Relaxed structures from a DFT study of Si on B's site at the intrinsic stacking fault on (111) in BN (F-43m)

They can include metastable forms and reference structures, such as a clean host or a free molecule. Learned potentials proposed many of the starting structures, and made any amorphous part.

A guest at one site (B131N132Si, charge +1), relaxed in r2SCAN:
264
Lattice="7.6573 -4.4209 0 0 8.8419 0 0 0 22.9619" pbc="T T T"
N 3.83 -2.211 1.541
N 6.382 -2.211 1.541
N 0.001 0 1.541
N 2.553 0 1.541
N 5.106 0 1.541
N 1.277 2.21 1.541
N 3.829 2.21 1.541
N 6.382 2.21 1.541
N 0.001 4.42 1.541
N 2.553 4.421 1.541
N 5.106 4.42 1.541
N 1.277 6.631 1.541
B 5.106 -2.948 2.059
B 1.277 -0.737 2.059
B 3.829 -0.737 2.059
B 6.382 -0.737 2.059
B 0.001 1.473 2.059
B 2.553 1.473 2.059
B 5.106 1.473 2.059
B 1.277 3.684 2.059
B 3.829 3.684 2.059
B 6.382 3.684 2.059
B 0.001 5.894 2.059
B 2.553 5.894 2.059
N 5.106 -2.948 3.623
N 1.277 -0.737 3.624
N 3.829 -0.737 3.624
N 6.382 -0.737 3.624
N 0.001 1.473 3.624
N 2.553 1.473 3.624
N 5.106 1.473 3.624
N 1.277 3.684 3.624
N 3.829 3.684 3.624
N 6.382 3.684 3.624
N 0.001 5.894 3.623
N 2.553 5.894 3.624
B 6.382 -3.685 4.139
B 2.553 -1.474 4.139
B 5.106 -1.474 4.139
B 1.277 0.736 4.139
B 3.829 0.736 4.139
B 6.382 0.736 4.139
B 0.001 2.947 4.139
B 2.553 2.947 4.139
B 5.106 2.947 4.139
B 1.277 5.157 4.139
B 3.83 5.157 4.139
B 0.001 7.368 4.139
N 6.382 -3.684 5.706
N 2.553 -1.474 5.707
N 5.106 -1.474 5.706
N 1.277 0.736 5.707
N 3.829 0.736 5.707
N 6.382 0.737 5.706
N 0.001 2.947 5.707
N 2.553 2.947 5.707
N 5.106 2.947 5.707
N 1.277 5.157 5.706
N 3.83 5.157 5.706
N 0.001 7.368 5.706
B 3.829 -2.212 6.219
B 6.381 -2.211 6.219
B 0 -0.001 6.219
B 2.553 0 6.22
B 5.106 -0.001 6.219
B 1.277 2.21 6.22
B 3.829 2.21 6.22
B 6.383 2.21 6.219
B 0 4.421 6.219
B 2.553 4.421 6.219
B 5.106 4.421 6.219
B 1.277 6.63 6.219
N 6.381 -2.21 7.79
N 2.553 -0.001 7.793
N 5.107 -0.001 7.79
N 1.277 2.21 7.793
N 3.83 2.21 7.793
N 6.383 2.211 7.79
N 0 4.421 7.79
N 2.553 4.422 7.79
N 5.107 4.421 7.79
N 1.277 6.63 7.79
N 3.829 6.63 7.79
N 0 8.841 7.79
B 5.106 -2.948 8.303
B 7.653 -2.947 8.298
B 3.831 -0.742 8.298
B 6.382 -0.737 8.303
B 2.553 1.473 8.299
B 5.11 1.474 8.298
B 1.274 3.687 8.298
B 3.832 3.687 8.299
B 6.382 3.683 8.303
B 0.001 5.894 8.303
B 2.553 5.895 8.303
B 1.275 8.1 8.298
N 5.106 -2.948 9.876
N 7.65 -2.948 9.87
N 3.834 -0.744 9.87
N 6.384 -0.739 9.879
N 2.553 1.473 9.891
N 5.113 1.473 9.87
N 1.273 3.691 9.87
N 3.833 3.691 9.87
N 6.38 3.682 9.879
N 0.001 5.894 9.876
N 2.553 5.897 9.879
N 1.273 8.098 9.87
B 5.112 -1.48 10.397
B 1.247 0.719 10.36
B 3.86 0.719 10.36
B 6.391 0.734 10.397
B 0 2.947 10.395
B 5.107 2.948 10.395
B 7.652 2.941 10.397
B 2.553 2.982 10.36
B 1.275 5.166 10.397
B 3.832 5.166 10.397
B 6.373 5.155 10.397
B 2.553 7.367 10.395
N 1.176 0.678 11.945
N 3.931 0.678 11.945
N 2.553 3.064 11.945
N 2.553 -1.472 11.984
N 5.118 -1.489 11.985
N 6.401 0.733 11.985
N 0.002 2.946 11.984
N 5.104 2.946 11.984
N 7.646 2.932 11.985
N 1.27 5.175 11.985
N 3.836 5.176 11.985
N 6.363 5.154 11.985
B 7.606 -2.95 12.517
B 5.106 -2.948 12.518
B 3.858 -0.781 12.517
B 6.385 -0.739 12.518
Si 2.553 1.473 12.5
B 5.157 1.471 12.517
B 1.253 3.73 12.517
B 3.853 3.73 12.517
B 6.379 3.682 12.518
B 0.001 5.894 12.518
B 2.553 5.898 12.518
B 1.249 8.061 12.517
N 7.654 -2.95 14.093
N 5.106 -2.948 14.094
N 3.834 -0.74 14.093
N 6.384 -0.739 14.091
N 5.11 1.471 14.093
N 1.277 3.689 14.093
N 3.829 3.689 14.093
N 6.38 3.682 14.091
N 0.001 5.894 14.094
N 2.553 5.897 14.091
N 1.273 8.102 14.093
N 2.553 1.473 14.194
B 5.112 -1.479 14.627
B 7.655 -1.472 14.625
B 6.389 0.733 14.627
B 5.109 2.949 14.625
B 7.652 2.942 14.627
B 1.276 5.165 14.627
B 3.83 5.165 14.627
B 6.375 5.154 14.627
B 2.553 7.364 14.625
B 1.249 0.72 14.658
B 3.857 0.72 14.658
B 2.553 2.979 14.658
N 2.553 -1.473 16.178
N 5.108 -1.475 16.179
N 1.268 0.731 16.192
N 3.838 0.731 16.192
N 6.384 0.735 16.179
N 0.002 2.946 16.178
N 5.105 2.946 16.178
N 7.656 2.946 16.179
N 2.553 2.957 16.192
N 1.278 5.16 16.179
N 3.829 5.16 16.179
N 6.38 5.156 16.179
B 3.831 -2.21 16.707
B 6.382 -2.212 16.707
B 2.553 -0.005 16.713
B 5.113 -0.004 16.715
B 1.273 2.212 16.713
B 3.834 2.212 16.713
B 6.382 2.209 16.707
B 0.002 4.421 16.707
B 2.553 4.429 16.715
B 5.104 4.421 16.707
B 7.651 4.416 16.715
B 1.276 6.632 16.707
N 3.83 -2.21 18.26
N 6.382 -2.211 18.26
N 2.553 -0.001 18.262
N 5.108 -0.002 18.264
N 1.276 2.21 18.262
N 3.83 2.21 18.262
N 6.381 2.209 18.26
N 0.002 4.42 18.26
N 2.553 4.424 18.264
N 5.105 4.42 18.26
N 7.655 4.419 18.264
N 1.277 6.632 18.26
B 5.106 -2.948 18.785
B 3.831 -0.738 18.787
B 6.383 -0.738 18.787
B 0 1.473 18.787
B 2.553 1.473 18.787
B 5.107 1.473 18.787
B 1.277 3.685 18.787
B 3.83 3.685 18.787
B 6.38 3.683 18.787
B 0.001 5.894 18.785
B 2.553 5.896 18.787
B 1.276 8.104 18.787
N 5.106 -2.948 20.341
N 1.277 -0.737 20.342
N 3.83 -0.737 20.342
N 6.383 -0.738 20.342
N 0.001 1.473 20.342
N 2.553 1.473 20.341
N 5.106 1.473 20.342
N 1.277 3.684 20.342
N 3.829 3.684 20.342
N 6.381 3.683 20.342
N 0.001 5.894 20.341
N 2.553 5.895 20.342
B 6.382 -3.685 20.864
B 2.553 -1.474 20.865
B 5.106 -1.474 20.864
B 1.277 0.736 20.864
B 3.83 0.736 20.864
B 6.382 0.736 20.864
B 0.001 2.947 20.865
B 2.553 2.947 20.864
B 5.106 2.947 20.865
B 1.277 5.158 20.864
B 3.83 5.158 20.864
B 0.001 7.368 20.864
N 6.382 -3.685 22.422
N 2.553 -1.474 22.422
N 5.106 -1.474 22.422
N 1.277 0.736 22.422
N 3.829 0.736 22.422
N 6.382 0.736 22.422
N 0.001 2.947 22.422
N 2.553 2.947 22.422
N 5.106 2.947 22.422
N 1.277 5.157 22.422
N 3.83 5.157 22.422
N 0.001 7.368 22.422
B 3.83 -2.211 22.942
B 6.382 -2.211 22.942
B 0.001 0 22.942
B 2.553 0 22.942
B 5.106 0 22.942
B 1.277 2.21 22.942
B 3.829 2.21 22.942
B 6.382 2.21 22.942
B 0.001 4.42 22.942
B 2.553 4.421 22.942
B 5.106 4.421 22.942
B 1.277 6.631 22.942

A guest at one site (B131N132Si, charge +1), relaxed in r2SCAN:
264
Lattice="7.6573 -4.4209 0 0 8.8419 0 0 0 22.9619" pbc="T T T"
N 3.829 -2.211 1.539
N 6.382 -2.21 1.539
N 0.001 0 1.539
N 2.553 0 1.539
N 5.105 0 1.539
N 1.277 2.21 1.539
N 3.829 2.211 1.539
N 6.382 2.21 1.539
N 0.001 4.421 1.539
N 2.553 4.421 1.539
N 5.106 4.421 1.539
N 1.277 6.631 1.539
B 5.105 -2.947 2.055
B 1.277 -0.737 2.054
B 3.829 -0.737 2.054
B 6.382 -0.737 2.055
B 0.001 1.474 2.054
B 2.553 1.474 2.054
B 5.106 1.474 2.055
B 1.277 3.684 2.054
B 3.829 3.684 2.055
B 6.382 3.684 2.054
B 0.001 5.894 2.055
B 2.553 5.894 2.055
N 5.105 -2.947 3.622
N 1.277 -0.737 3.622
N 3.829 -0.737 3.621
N 6.381 -0.737 3.622
N 0.001 1.474 3.622
N 2.553 1.474 3.622
N 5.106 1.474 3.622
N 1.277 3.684 3.621
N 3.83 3.684 3.622
N 6.382 3.684 3.621
N 0.001 5.894 3.622
N 2.553 5.894 3.622
B 6.381 -3.684 4.134
B 2.553 -1.474 4.134
B 5.104 -1.473 4.134
B 1.277 0.737 4.134
B 3.83 0.737 4.134
B 6.382 0.737 4.136
B 0 2.948 4.134
B 2.553 2.948 4.134
B 5.107 2.948 4.134
B 1.277 5.156 4.134
B 3.829 5.158 4.136
B 0 7.368 4.134
N 6.381 -3.683 5.705
N 2.553 -1.475 5.705
N 5.103 -1.472 5.704
N 1.277 0.737 5.706
N 3.83 0.737 5.705
N 6.382 0.737 5.708
N 0 2.948 5.705
N 2.554 2.948 5.705
N 5.108 2.949 5.704
N 1.277 5.154 5.704
N 3.829 5.158 5.708
N 0.001 7.367 5.705
B 3.828 -2.21 6.219
B 6.375 -2.207 6.211
B 2.555 -0.001 6.212
B 5.105 0.001 6.219
B 1.277 2.212 6.212
B 3.836 2.214 6.211
B 6.383 2.21 6.219
B 0 4.42 6.219
B 2.554 4.42 6.219
B 5.106 4.422 6.219
B 7.656 4.42 6.212
B 1.277 6.624 6.211
N 3.827 -2.21 7.795
N 6.371 -2.204 7.779
N 2.555 -0.001 7.791
N 5.104 0.002 7.795
N 1.277 2.212 7.791
N 3.84 2.217 7.779
N 6.384 2.211 7.795
N 0 4.419 7.795
N 2.554 4.419 7.795
N 5.107 4.423 7.795
N 7.656 4.42 7.791
N 1.277 6.619 7.779
B 7.634 -2.933 8.268
B 3.833 -0.739 8.309
B 6.377 -0.731 8.308
B 2.577 1.488 8.268
B 5.112 1.475 8.308
B 7.655 1.467 8.308
B 1.277 3.688 8.309
B 3.834 3.69 8.308
B 6.378 3.682 8.309
B 2.556 5.888 8.308
B 5.099 5.896 8.308
B 1.277 8.077 8.268
N 7.563 -2.892 9.844
N 2.648 1.528 9.844
N 1.277 7.995 9.844
N 3.829 -0.737 9.885
N 6.37 -0.724 9.884
N 5.122 1.477 9.884
N 7.653 1.457 9.884
N 1.277 3.684 9.885
N 3.841 3.697 9.884
N 6.382 3.684 9.885
N 2.558 5.878 9.884
N 5.089 5.898 9.884
B 5.103 -1.472 10.416
B 7.631 -1.431 10.414
Si 1.277 0.737 10.415
B 3.88 0.739 10.413
B 6.382 0.737 10.413
B 5.108 2.949 10.416
B 7.635 2.903 10.414
B 2.58 2.99 10.413
B 1.277 5.155 10.416
B 3.829 5.158 10.413
B 6.332 5.16 10.414
B 2.576 7.324 10.414
N 6.378 -3.682 11.991
N 5.104 -1.473 11.99
N 7.654 -1.472 11.991
N 3.833 0.739 11.991
N 6.382 0.737 11.99
N 2.557 2.949 11.991
N 5.107 2.948 11.99
N 1.277 5.155 11.99
N 3.829 5.158 11.99
N 0.001 7.364 11.991
N 2.553 7.364 11.991
N 1.277 0.737 12.1
B 3.832 -0.739 12.528
B 6.376 -0.732 12.529
B 5.113 1.476 12.528
B 1.277 3.688 12.528
B 3.835 3.689 12.529
B 6.379 3.682 12.528
B 0 5.887 12.529
B 2.554 5.887 12.529
B 5.098 5.897 12.529
B 7.629 -2.931 12.564
B 2.582 1.49 12.564
B 1.277 8.072 12.564
N 5.103 -2.947 14.094
N 7.649 -2.942 14.108
N 3.828 -0.736 14.093
N 6.38 -0.735 14.094
N 2.562 1.479 14.108
N 5.108 1.474 14.094
N 1.277 3.683 14.093
N 3.831 3.685 14.094
N 6.383 3.685 14.093
N 0 5.892 14.094
N 2.553 5.892 14.094
N 1.277 8.095 14.108
B 5.105 -1.473 14.625
B 7.655 -1.468 14.631
B 1.277 0.737 14.634
B 3.835 0.736 14.631
B 6.382 0.737 14.625
B 5.106 2.948 14.625
B 7.654 2.942 14.631
B 2.556 2.953 14.631
B 1.277 5.157 14.625
B 3.829 5.158 14.625
B 6.376 5.157 14.631
B 2.557 7.363 14.631
N 2.555 -1.475 16.179
N 5.106 -1.474 16.177
N 1.277 0.737 16.179
N 3.831 0.736 16.179
N 6.382 0.737 16.177
N 0 2.949 16.179
N 2.553 2.949 16.179
N 5.105 2.947 16.177
N 7.656 2.946 16.179
N 1.277 5.158 16.177
N 3.829 5.158 16.177
N 6.38 5.157 16.179
B 3.83 -2.211 16.704
B 6.381 -2.21 16.704
B 2.555 -0.001 16.704
B 5.107 -0.001 16.704
B 1.277 2.212 16.704
B 3.83 2.211 16.704
B 6.381 2.21 16.704
B 0.001 4.422 16.704
B 2.553 4.422 16.704
B 5.104 4.42 16.704
B 7.656 4.42 16.704
B 1.277 6.63 16.704
N 3.83 -2.211 18.258
N 6.382 -2.21 18.258
N 0 0 18.258
N 2.553 0 18.258
N 5.106 0 18.258
N 1.277 2.211 18.258
N 3.829 2.211 18.258
N 6.381 2.21 18.258
N 0.001 4.421 18.258
N 2.553 4.421 18.258
N 5.105 4.421 18.258
N 1.277 6.631 18.258
B 5.105 -2.947 18.781
B 1.277 -0.737 18.781
B 3.83 -0.737 18.781
B 6.382 -0.737 18.781
B 0 1.474 18.781
B 2.553 1.474 18.781
B 5.105 1.473 18.781
B 1.277 3.685 18.781
B 3.829 3.684 18.781
B 6.381 3.684 18.781
B 0 5.895 18.781
B 2.553 5.895 18.781
N 5.106 -2.947 20.338
N 1.277 -0.737 20.338
N 3.829 -0.737 20.338
N 6.382 -0.737 20.338
N 0.001 1.474 20.338
N 2.553 1.474 20.338
N 5.105 1.474 20.338
N 1.277 3.684 20.338
N 3.829 3.684 20.338
N 6.382 3.684 20.338
N 0.001 5.895 20.338
N 2.553 5.895 20.338
B 6.382 -3.684 20.859
B 2.553 -1.474 20.859
B 5.106 -1.474 20.859
B 1.277 0.737 20.859
B 3.829 0.737 20.859
B 6.382 0.737 20.859
B 0.001 2.947 20.859
B 2.553 2.947 20.859
B 5.105 2.947 20.859
B 1.277 5.158 20.859
B 3.829 5.158 20.859
B 0.001 7.368 20.859
N 6.382 -3.684 22.419
N 2.553 -1.474 22.419
N 5.105 -1.474 22.419
N 1.277 0.737 22.419
N 3.829 0.737 22.419
N 6.382 0.737 22.419
N 0.001 2.947 22.419
N 2.553 2.947 22.419
N 5.105 2.947 22.419
N 1.277 5.158 22.419
N 3.829 5.158 22.419
N 0.001 7.368 22.419
B 3.829 -2.211 22.937
B 6.382 -2.21 22.937
B 0.001 0 22.937
B 2.553 0 22.937
B 5.105 0 22.937
B 1.277 2.21 22.937
B 3.829 2.21 22.937
B 6.382 2.21 22.937
B 0.001 4.421 22.937
B 2.553 4.421 22.937
B 5.105 4.421 22.937
B 1.277 6.631 22.937

A guest at one site (B131N132Si, charge +1), relaxed in r2SCAN:
264
Lattice="7.6573 -4.4209 0 0 8.8419 0 0 0 22.9619" pbc="T T T"
N 3.829 -2.211 1.544
N 6.382 -2.211 1.544
N 0.001 -0.001 1.544
N 2.553 -0.001 1.544
N 5.105 -0.001 1.544
N 1.277 2.21 1.544
N 3.829 2.21 1.544
N 6.381 2.21 1.544
N 0.001 4.42 1.544
N 2.553 4.42 1.544
N 5.105 4.42 1.544
N 1.277 6.631 1.544
B 5.105 -2.948 2.064
B 1.277 -0.737 2.064
B 3.829 -0.738 2.064
B 6.382 -0.738 2.064
B 0.001 1.473 2.064
B 2.553 1.473 2.064
B 5.105 1.473 2.064
B 1.277 3.684 2.064
B 3.829 3.683 2.064
B 6.382 3.683 2.064
B 0 5.894 2.064
B 2.553 5.894 2.064
N 5.105 -2.948 3.625
N 1.277 -0.737 3.625
N 3.829 -0.738 3.625
N 6.382 -0.738 3.625
N 0.001 1.473 3.625
N 2.553 1.473 3.625
N 5.105 1.473 3.625
N 1.277 3.683 3.625
N 3.829 3.683 3.625
N 6.382 3.683 3.625
N 0.001 5.894 3.625
N 2.553 5.894 3.625
B 6.382 -3.685 4.143
B 2.553 -1.474 4.143
B 5.105 -1.474 4.143
B 1.277 0.736 4.143
B 3.829 0.736 4.143
B 6.382 0.736 4.143
B 0.001 2.947 4.143
B 2.553 2.947 4.143
B 5.105 2.947 4.143
B 1.277 5.157 4.143
B 3.829 5.157 4.143
B 0.001 7.368 4.143
N 6.382 -3.685 5.708
N 2.553 -1.474 5.708
N 5.105 -1.474 5.708
N 1.277 0.736 5.708
N 3.829 0.736 5.708
N 6.382 0.736 5.707
N 0.001 2.947 5.708
N 2.553 2.947 5.708
N 5.105 2.947 5.708
N 1.277 5.157 5.708
N 3.829 5.157 5.707
N 0.001 7.368 5.708
B 3.829 -2.211 6.223
B 6.382 -2.211 6.223
B 0.001 -0.001 6.223
B 2.553 -0.001 6.223
B 5.105 -0.001 6.223
B 1.277 2.21 6.223
B 3.829 2.21 6.223
B 6.382 2.21 6.223
B 0 4.42 6.223
B 2.553 4.42 6.223
B 5.105 4.42 6.223
B 1.277 6.631 6.223
N 3.829 -2.211 7.79
N 6.382 -2.211 7.791
N 0.001 -0.001 7.791
N 2.553 -0.001 7.791
N 5.105 -0.001 7.79
N 1.277 2.21 7.791
N 3.829 2.21 7.791
N 6.382 2.21 7.79
N 0 4.42 7.79
N 2.553 4.42 7.79
N 5.105 4.42 7.79
N 1.277 6.631 7.791
B 5.105 -2.948 8.303
B 1.277 -0.737 8.303
B 3.83 -0.738 8.303
B 6.381 -0.737 8.303
B 0.001 1.473 8.303
B 2.553 1.473 8.303
B 5.106 1.473 8.303
B 1.277 3.684 8.303
B 3.83 3.684 8.303
B 6.381 3.683 8.303
B 0 5.893 8.303
B 2.553 5.893 8.303
N 5.105 -2.948 9.873
N 1.277 -0.737 9.876
N 3.831 -0.738 9.873
N 6.381 -0.737 9.873
N 0.001 1.473 9.876
N 2.553 1.473 9.876
N 5.106 1.473 9.873
N 1.277 3.685 9.873
N 3.83 3.684 9.873
N 6.38 3.683 9.873
N 0 5.893 9.873
N 2.553 5.893 9.873
B 5.106 -1.475 10.391
B 1.277 0.736 10.386
B 3.834 0.734 10.386
B 6.382 0.736 10.391
B 5.105 2.946 10.391
B 7.654 2.943 10.386
B 0 2.951 10.386
B 2.554 2.951 10.386
B 1.277 5.158 10.391
B 3.829 5.157 10.391
B 6.377 5.155 10.386
B 2.557 7.364 10.386
N 5.104 -1.473 11.979
N 7.654 -1.467 11.97
N 1.277 0.736 11.992
N 3.837 0.736 11.97
N 6.382 0.736 11.977
N 5.107 2.947 11.979
N 7.654 2.94 11.97
N 2.557 2.954 11.97
N 1.277 5.155 11.979
N 3.829 5.157 11.977
N 6.374 5.157 11.97
N 2.557 7.361 11.97
B 7.627 -2.93 12.463
B 3.831 -0.739 12.498
B 6.376 -0.731 12.501
B 2.584 1.491 12.463
B 5.114 1.475 12.501
B 7.655 1.465 12.501
B 1.277 3.686 12.498
B 3.835 3.69 12.501
B 6.38 3.682 12.498
B 2.556 5.886 12.501
B 5.097 5.896 12.501
B 1.277 8.069 12.463
N 7.556 -2.889 14.047
N 2.655 1.532 14.047
N 1.277 7.987 14.047
N 3.829 -0.738 14.085
N 6.37 -0.723 14.088
N 5.124 1.475 14.088
N 7.651 1.456 14.088
N 1.277 3.683 14.085
N 3.84 3.698 14.088
N 6.382 3.683 14.085
N 2.56 5.877 14.088
N 5.087 5.896 14.088
B 5.104 -1.474 14.616
B 7.632 -1.429 14.616
Si 1.277 0.736 14.593
B 3.881 0.735 14.616
B 6.382 0.736 14.616
B 5.107 2.947 14.616
B 7.631 2.902 14.616
B 2.578 2.992 14.616
B 1.277 5.156 14.616
B 3.829 5.157 14.616
B 6.329 5.156 14.616
B 2.58 7.323 14.616
N 5.106 -1.475 16.177
N 7.656 -1.47 16.178
N 3.833 0.736 16.178
N 6.382 0.736 16.18
N 5.105 2.946 16.177
N 7.655 2.943 16.178
N 2.555 2.95 16.178
N 1.277 5.158 16.177
N 3.829 5.157 16.18
N 6.377 5.157 16.178
N 2.555 7.364 16.178
N 1.277 0.736 16.282
B 6.377 -2.209 16.708
B 2.58 -0.016 16.741
B 5.112 -0.003 16.71
B 1.277 2.241 16.741
B 3.833 2.212 16.708
B 6.376 2.205 16.71
B -0.001 4.427 16.71
B 2.554 4.427 16.71
B 5.099 4.418 16.71
B 7.631 4.405 16.741
B 1.277 6.626 16.708
B 3.835 6.626 16.71
N 3.831 -2.212 18.263
N 6.382 -2.211 18.262
N 2.562 -0.006 18.276
N 5.107 -0.002 18.263
N 1.277 2.22 18.276
N 3.829 2.21 18.262
N 6.38 2.209 18.263
N 0.001 4.422 18.263
N 2.553 4.422 18.263
N 5.104 4.419 18.263
N 7.649 4.415 18.276
N 1.277 6.631 18.262
B 7.654 -2.946 18.797
B 3.836 -0.741 18.798
B 6.383 -0.737 18.791
B 2.557 1.475 18.796
B 5.106 1.472 18.791
B 1.277 3.691 18.798
B 3.828 3.684 18.791
B 6.375 3.679 18.798
B -0.001 5.894 18.791
B 2.554 5.894 18.791
B 5.105 5.893 18.791
B 1.277 8.099 18.797
N 5.106 -2.949 20.344
N 3.832 -0.739 20.348
N 6.382 -0.738 20.344
N 0 1.473 20.346
N 2.554 1.473 20.346
N 5.105 1.472 20.344
N 1.277 3.687 20.348
N 3.828 3.683 20.344
N 6.379 3.682 20.348
N 0 5.895 20.344
N 2.553 5.895 20.344
N 1.277 8.104 20.346
B 2.554 -1.475 20.871
B 5.107 -1.475 20.871
B 1.277 0.736 20.871
B 3.83 0.736 20.871
B 6.382 0.736 20.869
B 0 2.948 20.871
B 2.553 2.948 20.871
B 5.104 2.946 20.871
B 1.277 5.159 20.871
B 3.829 5.157 20.869
B 6.38 5.157 20.871
B -0.001 7.367 20.871
N 6.381 -3.685 22.425
N 2.553 -1.474 22.425
N 5.106 -1.475 22.426
N 1.277 0.736 22.425
N 3.829 0.736 22.425
N 6.382 0.736 22.425
N 0.001 2.947 22.425
N 2.553 2.947 22.425
N 5.105 2.946 22.426
N 1.277 5.158 22.426
N 3.829 5.157 22.425
N 0 7.367 22.425
B 3.829 -2.211 22.948
B 6.382 -2.211 22.949
B 0 -0.001 22.948
B 2.553 -0.001 22.948
B 5.106 -0.001 22.948
B 1.277 2.21 22.948
B 3.829 2.21 22.949
B 6.381 2.21 22.948
B 0.001 4.421 22.948
B 2.553 4.421 22.948
B 5.105 4.42 22.948
B 1.277 6.631 22.949
